Relaxed structures from a DFT study of Nb on Mo's site beside an adatom of H in free-standing monolayer 2H-MoTe2

They can include metastable forms and reference structures, such as a clean host or a free molecule. Learned potentials proposed many of the starting structures, and made any amorphous part.

A slab (HMo35NbTe72), relaxed in r2SCAN+rVV10:
109
Lattice="21.2375 0 0 -10.6187 18.3922 0 0 0 20" pbc="T T F"
Te 0.023 2.096 8.148
Te 8.819 17.328 8.148
Te 3.538 2.041 8.211
Te 7.076 2.041 8.204
Te 10.612 2.044 8.204
Te 14.146 2.051 8.203
Te 17.66 2.067 8.171
Te -1.776 5.093 8.214
Te 1.776 5.122 8.203
Te 5.307 5.11 8.203
Te 8.843 5.11 8.204
Te 12.379 5.114 8.204
Te 15.916 5.119 8.204
Te -3.537 8.169 8.204
Te 0 8.17 8.203
Te 3.54 8.178 8.2
Te 7.076 8.176 8.205
Te 10.614 8.177 8.205
Te 14.155 8.178 8.206
Te -5.303 11.234 8.204
Te -1.764 11.235 8.203
Te 1.774 11.238 8.203
Te 5.308 11.238 8.199
Te 8.849 11.239 8.203
Te 12.39 11.24 8.205
Te -7.071 14.297 8.204
Te -3.531 14.3 8.202
Te 0.008 14.303 8.201
Te 3.547 14.309 8.201
Te 7.076 14.294 8.201
Te 10.624 14.306 8.21
Te -8.826 17.358 8.179
Te -5.301 17.366 8.204
Te -1.763 17.367 8.201
Te 1.777 17.372 8.202
Te 5.322 17.385 8.21
Mo 10.625 -0.001 9.997
Mo 14.162 0.01 9.997
Mo 17.721 0.025 9.999
Nb 21.218 0.015 9.999
H 19.4 1.064 10
Mo 19.458 3.033 10
Mo 1.772 3.086 10
Mo 5.309 3.068 9.999
Mo 8.844 3.066 9.998
Mo 12.38 3.071 9.999
Mo 15.917 3.074 10
Mo 0 6.127 9.999
Mo 3.543 6.141 9.999
Mo 7.075 6.132 9.999
Mo 10.612 6.133 10
Mo 14.149 6.133 10
Mo 17.689 6.125 10
Mo -5.306 9.191 10
Mo -1.767 9.19 9.998
Mo 1.77 9.193 9.997
Mo 5.305 9.199 9.998
Mo 8.845 9.198 9.999
Mo 12.385 9.197 10
Mo -7.071 12.253 9.999
Mo -3.532 12.256 9.997
Mo 0.005 12.26 9.996
Mo 3.545 12.265 9.996
Mo 7.074 12.254 9.997
Mo 10.617 12.259 9.999
Mo -8.838 15.317 9.999
Mo -5.299 15.32 9.997
Mo -1.76 15.323 9.996
Mo 1.778 15.328 9.995
Mo 5.317 15.332 9.997
Mo 8.837 15.316 9.998
Mo -7.066 18.388 9.998
Mo -3.529 18.388 9.997
Te 3.538 2.04 11.787
Te 7.077 2.04 11.792
Te 10.612 2.043 11.792
Te 14.145 2.049 11.794
Te 17.659 2.066 11.829
Te -1.775 5.094 11.786
Te 1.777 5.122 11.796
Te 5.307 5.11 11.794
Te 8.842 5.109 11.794
Te 12.378 5.113 11.795
Te 15.916 5.118 11.797
Te -3.536 8.17 11.795
Te 0.001 8.171 11.794
Te 3.54 8.18 11.796
Te 7.075 8.176 11.793
Te 10.614 8.177 11.794
Te 14.155 8.178 11.794
Te -5.302 11.235 11.794
Te -1.763 11.236 11.792
Te 1.774 11.24 11.789
Te 5.307 11.239 11.795
Te 8.848 11.24 11.794
Te 12.39 11.241 11.794
Te -7.07 14.298 11.792
Te -3.53 14.3 11.791
Te 0.008 14.304 11.79
Te 3.546 14.309 11.791
Te 7.075 14.294 11.793
Te 10.623 14.307 11.787
Te 8.818 17.326 11.848
Te -8.825 17.357 11.818
Te -5.3 17.366 11.791
Te -1.762 17.366 11.791
Te 1.776 17.371 11.791
Te 5.321 17.383 11.785
Te 0.024 2.096 11.852

A slab (HMo35NbTe72), relaxed in HSE06:
109
Lattice="21.0747 0 0 -10.5374 18.2512 0 0 0 20" pbc="T T F"
Te 3.513 2.024 8.22
Te 7.025 2.028 8.215
Te 10.533 2.032 8.217
Te 14.038 2.035 8.214
Te 17.527 2.049 8.18
Te 0.019 2.079 8.161
Te -1.762 5.059 8.218
Te 1.763 5.081 8.211
Te 5.269 5.071 8.214
Te 8.776 5.075 8.217
Te 12.285 5.078 8.216
Te 15.795 5.08 8.214
Te -3.511 8.108 8.216
Te 0 8.107 8.213
Te 3.513 8.115 8.211
Te 7.022 8.115 8.216
Te 10.533 8.118 8.218
Te 14.046 8.117 8.218
Te -1.751 11.149 8.215
Te -5.263 11.151 8.217
Te 1.759 11.151 8.215
Te 5.265 11.152 8.212
Te 8.779 11.156 8.215
Te 12.295 11.156 8.216
Te -7.016 14.19 8.216
Te -3.503 14.192 8.215
Te 0.006 14.194 8.214
Te 3.515 14.197 8.213
Te 7.017 14.184 8.212
Te 10.54 14.197 8.22
Te -8.755 17.221 8.186
Te -5.259 17.235 8.216
Te -1.749 17.236 8.215
Te 1.761 17.239 8.215
Te 5.276 17.246 8.217
Te 8.745 17.193 8.16
Mo 7.036 0 10.002
Mo 10.544 0.002 10.002
Mo 14.055 0.009 10.001
Mo 17.574 0.02 10
Nb 21.058 0.007 10
H 19.245 1.054 9.999
Mo 5.271 3.045 10.002
Mo 8.779 3.046 10.003
Mo 12.287 3.049 10.003
Mo 15.796 3.05 10.001
Mo 19.307 3.021 10.001
Mo 1.76 3.062 10
Mo -0.001 6.078 10.001
Mo 3.515 6.092 10.001
Mo 7.021 6.088 10.003
Mo 10.531 6.09 10.004
Mo 14.043 6.088 10.004
Mo 17.556 6.077 10.003
Mo -5.265 9.122 10.004
Mo -1.753 9.12 10.002
Mo 1.756 9.121 10.001
Mo 5.264 9.129 10.002
Mo 8.776 9.131 10.004
Mo 12.291 9.129 10.005
Mo -7.019 12.162 10.003
Mo -3.504 12.164 10.003
Mo 0.004 12.165 10.002
Mo 3.514 12.169 10.002
Mo 7.017 12.162 10.002
Mo 10.537 12.165 10.003
Mo -8.771 15.199 10.001
Mo -5.257 15.204 10.002
Mo -1.747 15.208 10.002
Mo 1.762 15.211 10.001
Mo 5.272 15.214 10.001
Mo 8.765 15.194 10.001
Mo -7.012 18.247 10.001
Te 3.511 2.024 11.781
Te 7.024 2.028 11.789
Te 10.533 2.03 11.789
Te 14.039 2.034 11.79
Te 17.527 2.048 11.82
Te 0.019 2.078 11.839
Te -1.76 5.058 11.784
Te 1.762 5.08 11.79
Te 5.267 5.071 11.79
Te 8.775 5.074 11.791
Te 12.285 5.077 11.791
Te 15.796 5.078 11.792
Te -3.51 8.108 11.79
Te 0.001 8.106 11.79
Te 3.512 8.114 11.792
Te 7.021 8.116 11.79
Te 10.532 8.118 11.791
Te 14.047 8.117 11.791
Te -1.75 11.15 11.79
Te -5.262 11.152 11.79
Te 1.759 11.151 11.788
Te 5.264 11.152 11.793
Te 8.779 11.157 11.791
Te 12.295 11.158 11.791
Te -7.016 14.192 11.789
Te -3.503 14.193 11.79
Te 0.007 14.194 11.789
Te 3.516 14.198 11.79
Te 7.018 14.185 11.791
Te 10.54 14.199 11.782
Te -8.755 17.221 11.816
Te -5.26 17.235 11.788
Te -1.749 17.236 11.789
Te 1.762 17.239 11.788
Te 5.277 17.247 11.785
Te 8.745 17.193 11.84

A slab (HMo35NbTe72, charge +2), relaxed in HSE06:
109
Lattice="21.0747 0 0 -10.5374 18.2512 0 0 0 20" pbc="T T F"
Te 7.029 2.032 8.148
Te 10.536 2.03 8.139
Te 14.048 2.032 8.145
Te -1.761 5.09 8.143
Te 8.78 5.074 8.144
Te 12.295 5.072 8.145
Te -3.514 8.116 8.143
Te 3.516 8.118 8.141
Te 7.03 8.114 8.143
Te 10.537 8.11 8.14
Te 14.045 8.116 8.14
Te -5.267 11.149 8.143
Te 5.266 11.147 8.14
Te -1.758 11.159 8.14
Te 1.759 11.157 8.142
Te -3.509 14.196 8.146
Te -0.002 14.193 8.138
Te 3.511 14.196 8.148
Te -1.756 17.24 8.147
Te 1.757 17.239 8.148
Te 5.254 17.234 8.147
Te 3.505 2.026 8.191
Te 17.574 2.026 8.187
Te 0.001 2.071 8.2
Te 1.765 5.087 8.153
Te 5.27 5.066 8.159
Te 15.805 5.067 8.155
Te 0.001 8.109 8.159
Te 8.785 11.155 8.156
Te 12.292 11.153 8.152
Te -7.028 14.192 8.18
Te 7.025 14.188 8.173
Te 10.538 14.199 8.176
Te -8.746 17.221 8.178
Te -5.259 17.239 8.163
Te 8.749 17.221 8.191
Mo 7.034 0.01 9.944
Mo 10.538 0.005 9.933
Mo 14.053 0.009 9.941
Mo 8.787 3.046 9.936
Mo 12.288 3.04 9.935
Mo -3.51 6.093 9.942
Mo -0.003 6.072 9.95
Mo 3.514 6.104 9.944
Mo 7.026 6.092 9.937
Mo 10.538 6.084 9.933
Mo 14.052 6.096 9.935
Mo -1.762 9.138 9.935
Mo 1.764 9.133 9.935
Mo 5.271 9.122 9.935
Mo 8.788 9.123 9.937
Mo 12.287 9.122 9.937
Mo 15.804 9.12 9.934
Mo 7.009 12.147 9.944
Mo 14.059 12.145 9.945
Mo -3.514 12.168 9.936
Mo 0 12.167 9.932
Mo 3.518 12.168 9.935
Mo -1.748 15.208 9.935
Mo 1.746 15.204 9.934
Mo 5.254 15.216 9.949
Mo 5.283 3.034 9.955
Mo 15.796 3.035 9.95
Mo -1.774 3.113 9.974
Mo 1.775 3.1 9.978
Mo 10.543 12.165 9.955
Mo -5.247 15.208 9.951
Mo 8.784 15.183 9.978
Mo 12.285 15.197 9.983
Nb -10.519 18.233 10.041
Mo -6.994 18.24 9.982
Mo 6.969 18.234 9.974
Te 7.046 2.034 11.74
Te 10.537 2.029 11.729
Te 14.033 2.033 11.736
Te 17.547 2.04 11.747
Te 5.278 5.08 11.73
Te 8.784 5.075 11.726
Te 12.293 5.073 11.722
Te 15.797 5.079 11.728
Te -3.516 8.125 11.729
Te 0 8.126 11.721
Te 3.518 8.129 11.734
Te 7.03 8.114 11.728
Te 10.537 8.105 11.729
Te 14.046 8.115 11.729
Te -5.257 11.14 11.732
Te 5.258 11.141 11.735
Te 8.777 11.141 11.733
Te 12.299 11.137 11.737
Te -1.755 11.16 11.728
Te 1.756 11.158 11.725
Te -6.996 14.158 11.739
Te -3.493 14.187 11.735
Te -0.001 14.19 11.729
Te 3.497 14.189 11.731
Te 6.996 14.161 11.74
Te -1.743 17.236 11.727
Te 1.748 17.236 11.722
Te 3.531 2.045 11.755
Te -0.002 2.192 11.788
Te -1.774 5.128 11.767
Te 1.775 5.126 11.761
Te 10.535 14.167 11.771
Te -8.619 17.147 11.824
Te -5.213 17.23 11.754
Te 5.214 17.227 11.761
Te 8.642 17.164 11.796
H -10.43 18.198 11.862

A slab (HMo35NbTe72, charge +1, net moment 1 μB), relaxed in HSE06:
109
Lattice="21.0747 0 0 -10.5374 18.2512 0 0 0 20" pbc="T T F"
Te 10.531 2.032 8.143
Te 14.046 2.03 8.149
Te -1.76 5.09 8.137
Te 8.78 5.072 8.146
Te 12.291 5.071 8.149
Te 3.516 8.117 8.144
Te 7.026 8.111 8.147
Te 10.534 8.111 8.146
Te 14.044 8.115 8.143
Te 5.266 11.148 8.143
Te -5.27 11.153 8.149
Te -1.758 11.158 8.143
Te 1.755 11.154 8.146
Te -0.004 14.195 8.143
Te -1.756 17.239 8.149
Te 5.249 17.231 8.137
Te 3.507 2.023 8.191
Te 7.025 2.032 8.154
Te 17.567 2.025 8.191
Te 0.003 2.067 8.202
Te 1.762 5.082 8.163
Te 5.268 5.066 8.164
Te 15.803 5.072 8.15
Te -3.516 8.113 8.15
Te 0 8.111 8.158
Te 8.784 11.156 8.164
Te 12.29 11.151 8.154
Te -7.029 14.191 8.18
Te -3.515 14.197 8.152
Te 3.514 14.196 8.157
Te 7.019 14.184 8.165
Te 10.539 14.201 8.188
Te -8.745 17.216 8.172
Te -5.266 17.243 8.179
Te 1.753 17.24 8.15
Te 8.749 17.215 8.201
Mo 7.043 0.009 9.948
Mo 10.536 0.007 9.935
Mo 14.054 -0.001 9.941
Mo 8.782 3.047 9.938
Mo 12.287 3.037 9.935
Mo 15.79 3.05 9.947
Mo -3.508 6.081 9.941
Mo -0.013 6.078 9.95
Mo 3.512 6.106 9.946
Mo 7.029 6.087 9.939
Mo 10.535 6.085 9.935
Mo 14.051 6.092 9.935
Mo -1.76 9.135 9.935
Mo 1.763 9.128 9.937
Mo 5.269 9.126 9.937
Mo 8.781 9.12 9.939
Mo 12.289 9.122 9.938
Mo 15.799 9.124 9.935
Mo 14.051 12.146 9.948
Mo -3.511 12.167 9.938
Mo -0.003 12.169 9.934
Mo 3.514 12.161 9.937
Mo 7.006 12.156 9.946
Mo -1.754 15.208 9.938
Mo 1.747 15.207 9.935
Mo 5.266 15.224 9.949
Mo 5.278 3.036 9.958
Mo -1.773 3.121 9.969
Mo 1.783 3.086 9.979
Mo 10.547 12.164 9.958
Mo -8.777 15.202 9.988
Mo -5.255 15.202 9.956
Mo 8.762 15.165 9.978
Nb -10.502 18.231 10.039
Mo -7.015 18.247 9.988
Mo 6.951 18.226 9.969
Te 7.043 2.034 11.74
Te 10.535 2.031 11.727
Te 14.034 2.031 11.731
Te 17.543 2.039 11.734
Te 5.276 5.082 11.73
Te 8.784 5.074 11.727
Te 12.291 5.072 11.719
Te 15.796 5.082 11.73
Te -3.518 8.121 11.722
Te -0.001 8.126 11.723
Te 3.517 8.128 11.734
Te 7.025 8.112 11.728
Te 10.535 8.106 11.728
Te 14.046 8.113 11.727
Te -5.26 11.142 11.73
Te 5.257 11.142 11.735
Te 8.775 11.141 11.73
Te 12.297 11.134 11.74
Te -1.754 11.157 11.727
Te 1.753 11.156 11.724
Te -6.997 14.152 11.746
Te -3.497 14.187 11.736
Te -0.002 14.192 11.727
Te 3.5 14.189 11.723
Te -5.216 17.234 11.748
Te -1.741 17.235 11.73
Te 1.747 17.237 11.722
Te 3.532 2.045 11.763
Te -0.005 2.183 11.782
Te -1.774 5.124 11.769
Te 1.77 5.12 11.753
Te 6.99 14.159 11.751
Te 10.532 14.169 11.765
Te -8.608 17.136 11.843
Te 5.213 17.226 11.768
Te 8.647 17.164 11.782
H -10.355 18.156 11.863

A slab (HMo35NbTe72, charge +1, net moment 1 μB), relaxed in HSE06:
109
Lattice="21.0747 0 0 -10.5374 18.2512 0 0 0 20" pbc="T T F"
Te 10.543 2.031 8.144
Te 1.761 5.09 8.139
Te 8.783 5.071 8.15
Te 12.295 5.073 8.146
Te -3.516 8.117 8.144
Te 7.031 8.115 8.144
Te 10.54 8.112 8.147
Te 14.049 8.111 8.147
Te -5.266 11.148 8.145
Te -1.755 11.154 8.148
Te 1.758 11.158 8.144
Te 5.27 11.152 8.149
Te 0.005 14.195 8.144
Te -5.249 17.231 8.139
Te 1.755 17.239 8.149
Te 3.508 2.025 8.192
Te 7.028 2.03 8.151
Te 14.05 2.032 8.154
Te 17.566 2.025 8.186
Te -0.002 2.067 8.199
Te -1.762 5.081 8.165
Te 5.272 5.072 8.15
Te 15.806 5.067 8.163
Te 0 8.112 8.158
Te 3.516 8.113 8.152
Te 8.784 11.151 8.154
Te 12.291 11.156 8.163
Te -7.017 14.184 8.164
Te -3.513 14.196 8.159
Te 3.515 14.197 8.153
Te 7.028 14.19 8.177
Te 10.537 14.201 8.19
Te -8.747 17.215 8.2
Te -1.753 17.24 8.151
Te 5.267 17.243 8.178
Te 8.746 17.217 8.172
Mo 10.539 0.007 9.936
Mo 14.031 0.009 9.947
Mo 8.788 3.037 9.936
Mo 12.292 3.048 9.939
Mo 5.284 3.052 9.949
Mo -3.514 6.106 9.946
Mo 0.014 6.081 9.95
Mo 3.51 6.081 9.942
Mo 7.024 6.092 9.936
Mo 10.54 6.085 9.935
Mo 14.045 6.087 9.939
Mo -5.269 9.125 9.938
Mo -1.763 9.128 9.938
Mo 1.759 9.136 9.937
Mo 5.275 9.124 9.936
Mo 8.785 9.122 9.939
Mo 12.295 9.12 9.939
Mo 7.024 12.148 9.948
Mo -7.006 12.156 9.946
Mo -3.514 12.16 9.938
Mo 0.003 12.169 9.935
Mo 3.511 12.166 9.939
Mo -1.746 15.208 9.937
Mo 1.755 15.209 9.939
Mo -3.515 18.249 9.942
Mo 17.552 0 9.986
Mo 15.798 3.036 9.957
Mo 1.771 3.117 9.97
Mo 19.291 3.08 9.977
Mo 10.528 12.162 9.958
Mo -8.757 15.166 9.978
Mo -5.267 15.222 9.95
Mo 5.257 15.201 9.955
Mo 8.772 15.2 9.986
Mo -6.951 18.226 9.97
Nb 10.507 18.232 10.038
Te 3.532 2.039 11.735
Te 7.04 2.031 11.731
Te 10.541 2.031 11.728
Te 14.032 2.034 11.739
Te -1.771 5.118 11.75
Te 5.279 5.082 11.732
Te 8.784 5.072 11.721
Te 12.291 5.074 11.728
Te 15.798 5.081 11.73
Te -3.517 8.127 11.735
Te 0.001 8.126 11.725
Te 3.518 8.121 11.723
Te 7.029 8.113 11.728
Te 10.54 8.107 11.728
Te 14.05 8.111 11.728
Te -5.257 11.141 11.735
Te 5.26 11.142 11.731
Te 8.777 11.135 11.741
Te 12.3 11.141 11.73
Te -1.752 11.156 11.725
Te 1.755 11.157 11.729
Te -3.5 14.189 11.724
Te 0.003 14.193 11.729
Te 3.498 14.187 11.736
Te 6.996 14.153 11.748
Te -1.745 17.238 11.724
Te 1.742 17.236 11.731
Te 5.219 17.234 11.746
Te 17.542 2.045 11.763
Te 0.004 2.181 11.782
Te 1.774 5.124 11.768
Te -6.989 14.158 11.753
Te 10.542 14.17 11.762
Te 8.611 17.14 11.837
Te -8.643 17.162 11.784
Te -5.212 17.225 11.768
H 10.382 18.143 11.861

A slab (HMo35NbTe72), relaxed in HSE06:
109
Lattice="21.0747 0 0 -10.5374 18.2512 0 0 0 20" pbc="T T F"
Te 3.51 2.027 8.178
Te 7.029 2.029 8.159
Te 10.545 2.029 8.172
Te 14.059 2.023 8.192
Te 0.003 2.07 8.174
Te -1.749 5.083 8.178
Te 1.768 5.079 8.172
Te 5.274 5.071 8.163
Te 8.786 5.071 8.159
Te 12.299 5.067 8.171
Te 15.814 5.063 8.188
Te -3.505 8.111 8.168
Te 0.01 8.116 8.165
Te 3.522 8.116 8.16
Te 7.03 8.113 8.165
Te 10.541 8.113 8.166
Te 14.055 8.111 8.164
Te -5.26 11.15 8.162
Te -1.747 11.152 8.159
Te 1.765 11.152 8.163
Te 5.276 11.154 8.178
Te 8.782 11.157 8.177
Te 12.297 11.155 8.168
Te -7.014 14.187 8.168
Te -3.502 14.192 8.158
Te 0.011 14.194 8.17
Te 3.518 14.19 8.183
Te 7.024 14.193 8.204
Te 10.538 14.205 8.206
Te -8.74 17.215 8.155
Te -5.253 17.234 8.163
Te -1.749 17.234 8.155
Te 1.759 17.235 8.178
Te 8.742 17.222 8.226
Te 17.579 2.01 8.263
Te 5.27 17.234 8.255
Mo 8.783 3.045 9.948
Mo 7.033 6.085 9.949
Mo -3.5 12.165 9.947
Mo -1.75 15.209 9.948
Mo -3.494 18.249 9.946
Nb 0.034 0.003 10
Mo 14.015 0.005 9.994
Mo 5.278 3.044 9.95
Mo 12.299 3.043 9.966
Mo -1.735 3.093 9.996
Mo 1.774 3.068 9.97
Mo 15.793 3.052 9.996
Mo -3.503 6.096 9.967
Mo 0.011 6.1 9.96
Mo 3.524 6.098 9.953
Mo 10.539 6.082 9.951
Mo 14.05 6.09 9.959
Mo -5.262 9.124 9.951
Mo -1.748 9.131 9.951
Mo 1.767 9.129 9.951
Mo 5.273 9.122 9.955
Mo 8.784 9.124 9.956
Mo 12.301 9.124 9.952
Mo -7.011 12.158 9.953
Mo 0.007 12.162 9.951
Mo 3.51 12.159 9.963
Mo 7.026 12.159 9.977
Mo 10.545 12.154 9.966
Mo -8.747 15.193 9.971
Mo -5.251 15.201 9.95
Mo 1.76 15.206 9.966
Mo 5.255 15.176 10.002
Mo 8.77 15.18 10.009
Mo -6.99 18.247 9.959
Mo -0.005 18.245 9.955
Mo 7.013 18.234 10.09
Te 3.529 2.028 11.74
Te 7.031 2.027 11.735
Te 10.528 2.029 11.738
Te 1.777 5.093 11.748
Te 5.278 5.071 11.736
Te 8.783 5.07 11.738
Te 12.29 5.078 11.744
Te -3.505 8.128 11.745
Te 0.011 8.127 11.742
Te 3.52 8.115 11.744
Te 7.03 8.106 11.741
Te 10.543 8.109 11.738
Te 14.054 8.12 11.742
Te 1.753 11.145 11.745
Te 12.309 11.144 11.744
Te -5.255 11.151 11.738
Te -1.75 11.155 11.74
Te -6.994 14.179 11.748
Te -3.5 14.19 11.738
Te -0.007 14.187 11.74
Te -5.239 17.232 11.739
Te -1.759 17.232 11.741
Te 14.027 2.041 11.779
Te 0.032 2.091 11.807
Te 17.579 2.156 11.783
Te -1.737 5.124 11.77
Te 15.8 5.105 11.759
Te 5.266 11.137 11.751
Te 8.791 11.139 11.754
Te 3.483 14.159 11.77
Te 7.019 14.158 11.791
Te 10.574 14.169 11.759
Te 8.891 17.144 11.845
Te -8.692 17.207 11.796
Te 1.711 17.228 11.764
Te 5.133 17.166 11.794
H 7.07 18.184 11.821

A slab (HMo35NbTe72, charge -1, net moment 1 μB), relaxed in HSE06:
109
Lattice="21.0747 0 0 -10.5374 18.2512 0 0 0 20" pbc="T T F"
Te 3.501 2.021 7.616
Te 7.021 2.021 7.603
Te 10.538 2.022 7.598
Te 14.055 2.021 7.603
Te 17.574 2.021 7.616
Te 0 2.065 7.583
Te -1.755 5.08 7.602
Te 1.756 5.08 7.602
Te 5.26 5.067 7.595
Te 8.777 5.065 7.588
Te 12.299 5.065 7.589
Te 15.815 5.067 7.595
Te -3.506 8.12 7.599
Te 0 8.121 7.603
Te 3.506 8.12 7.599
Te 7.009 8.105 7.586
Te 10.538 8.113 7.585
Te 14.066 8.105 7.585
Te 8.748 11.143 7.564
Te 12.327 11.143 7.564
Te -5.26 11.161 7.608
Te -1.754 11.16 7.609
Te 1.754 11.16 7.609
Te 5.261 11.162 7.608
Te -7.03 14.202 7.637
Te -3.514 14.198 7.62
Te 0 14.196 7.612
Te 3.514 14.198 7.62
Te 7.03 14.202 7.638
Te -8.748 17.198 7.619
Te -5.257 17.23 7.611
Te -1.753 17.232 7.606
Te 1.753 17.232 7.607
Te 5.257 17.23 7.611
Te 8.748 17.198 7.619
Te 10.537 14.202 7.659
Mo 10.537 12.102 9.314
Nb 0 0.012 9.418
Mo 10.537 -0.002 9.391
Mo 5.268 3.046 9.386
Mo 8.782 3.042 9.38
Mo 12.293 3.042 9.38
Mo 15.807 3.046 9.386
Mo -1.757 3.069 9.395
Mo 1.757 3.069 9.395
Mo -3.513 6.096 9.385
Mo 0 6.099 9.39
Mo 3.514 6.096 9.385
Mo 7.021 6.082 9.376
Mo 10.537 6.081 9.368
Mo 14.054 6.082 9.376
Mo -5.265 9.126 9.384
Mo -1.754 9.132 9.392
Mo 1.754 9.132 9.392
Mo 5.265 9.126 9.384
Mo 8.765 9.12 9.363
Mo 12.31 9.119 9.363
Mo -7.01 12.17 9.401
Mo -3.506 12.165 9.401
Mo 0 12.169 9.399
Mo 3.507 12.166 9.401
Mo 7.011 12.17 9.402
Mo -5.263 15.212 9.413
Mo -1.75 15.21 9.4
Mo 1.751 15.21 9.4
Mo 5.262 15.211 9.413
Mo -6.986 18.249 9.402
Mo -3.5 18.245 9.395
Mo 3.501 18.246 9.395
Mo 6.987 18.248 9.402
Mo -8.768 15.186 9.456
Mo 8.768 15.187 9.457
Te 10.538 8.115 11.142
Te 3.51 2.038 11.173
Te 7.027 2.034 11.17
Te 10.538 2.034 11.169
Te 14.048 2.034 11.171
Te 17.565 2.037 11.173
Te 0 2.087 11.222
Te -1.76 5.089 11.177
Te 1.76 5.089 11.177
Te 5.27 5.074 11.169
Te 8.783 5.074 11.16
Te 12.292 5.074 11.16
Te 15.805 5.074 11.169
Te -3.513 8.116 11.174
Te 0 8.118 11.18
Te 3.514 8.116 11.174
Te 7.027 8.109 11.162
Te 14.048 8.109 11.163
Te -5.263 11.143 11.183
Te 5.264 11.143 11.183
Te 8.791 11.145 11.154
Te 12.284 11.145 11.154
Te -1.753 11.152 11.186
Te 1.754 11.152 11.186
Te -6.999 14.173 11.212
Te -3.502 14.193 11.189
Te 0 14.195 11.188
Te 3.502 14.193 11.19
Te 6.999 14.173 11.211
Te -8.724 17.244 11.225
Te -5.247 17.243 11.197
Te -1.749 17.24 11.184
Te 1.749 17.24 11.184
Te 5.247 17.243 11.197
Te 8.725 17.244 11.226
Te 10.538 14.286 11.336
H 10.539 15.638 12.436

A slab (HMo35NbTe72, charge -1, net moment 1 μB), relaxed in HSE06:
109
Lattice="21.0747 0 0 -10.5374 18.2512 0 0 0 20" pbc="T T F"
Te 5.267 11.15 8.149
Te -1.755 11.155 8.149
Te 1.756 11.154 8.147
Te 0.001 14.194 8.147
Te 1.753 17.237 8.149
Te 3.502 2.022 8.202
Te 7.022 2.029 8.161
Te 10.537 2.028 8.152
Te 14.052 2.03 8.159
Te 17.572 2.024 8.197
Te 0.001 2.068 8.19
Te -1.76 5.084 8.172
Te 1.76 5.083 8.171
Te 5.268 5.065 8.161
Te 8.781 5.069 8.152
Te 12.293 5.07 8.152
Te 15.806 5.068 8.16
Te -3.514 8.116 8.152
Te 0 8.117 8.155
Te 3.513 8.115 8.151
Te 7.025 8.11 8.152
Te 10.538 8.11 8.152
Te 14.05 8.111 8.153
Te -5.266 11.15 8.152
Te 8.785 11.153 8.158
Te 12.292 11.153 8.16
Te -7.016 14.185 8.172
Te -3.509 14.193 8.156
Te 3.51 14.194 8.152
Te 7.018 14.185 8.166
Te 10.539 14.204 8.198
Te -8.746 17.217 8.19
Te -5.256 17.234 8.172
Te -1.753 17.236 8.152
Te 5.257 17.235 8.167
Te 8.75 17.218 8.189
Mo 7.044 0 9.946
Mo 14.032 0 9.942
Mo 8.783 3.042 9.939
Mo 12.291 3.043 9.937
Mo -3.523 6.101 9.946
Mo 3.522 6.1 9.946
Mo 7.027 6.084 9.938
Mo 10.537 6.083 9.936
Mo 14.047 6.084 9.939
Mo -5.267 9.126 9.937
Mo -1.757 9.132 9.938
Mo 1.757 9.133 9.936
Mo 5.268 9.126 9.935
Mo 8.781 9.122 9.937
Mo 12.293 9.122 9.939
Mo -7.016 12.15 9.946
Mo -3.507 12.164 9.938
Mo 0.001 12.168 9.933
Mo 3.509 12.164 9.934
Mo 7.017 12.151 9.942
Mo -1.749 15.206 9.937
Mo 1.752 15.207 9.934
Mo 5.254 15.199 9.947
Mo 0.001 18.249 9.935
Nb 0.003 0.001 10.031
Mo 5.278 3.047 9.956
Mo 15.797 3.048 9.954
Mo -1.765 3.083 9.977
Mo 1.764 3.085 9.979
Mo 0.001 6.106 9.952
Mo 10.538 12.154 9.954
Mo -8.749 15.181 9.978
Mo -5.25 15.198 9.953
Mo 8.75 15.18 9.974
Mo -6.985 18.236 9.98
Mo 6.986 18.239 9.974
Te 3.528 2.038 11.746
Te 7.038 2.03 11.732
Te 10.538 2.027 11.721
Te 14.037 2.03 11.729
Te 17.545 2.037 11.743
Te -1.772 5.121 11.744
Te 1.771 5.122 11.747
Te 5.277 5.08 11.731
Te 8.784 5.07 11.722
Te 12.29 5.07 11.722
Te 15.797 5.079 11.731
Te -3.515 8.126 11.727
Te 0.001 8.134 11.729
Te 3.516 8.127 11.725
Te 7.024 8.111 11.72
Te 10.537 8.107 11.722
Te 14.05 8.111 11.722
Te -5.257 11.144 11.727
Te 5.259 11.145 11.723
Te 8.776 11.14 11.729
Te 12.297 11.14 11.731
Te -1.751 11.157 11.722
Te 1.754 11.157 11.721
Te -6.989 14.155 11.745
Te -3.493 14.185 11.729
Te 0.003 14.192 11.721
Te 3.498 14.186 11.724
Te 6.991 14.157 11.742
Te 10.536 14.175 11.742
Te -5.216 17.224 11.746
Te -1.741 17.232 11.725
Te 1.745 17.233 11.724
Te 5.22 17.225 11.741
Te -0.002 2.189 11.795
Te -8.638 17.153 11.799
Te 8.646 17.159 11.791
H -10.501 18.249 11.853
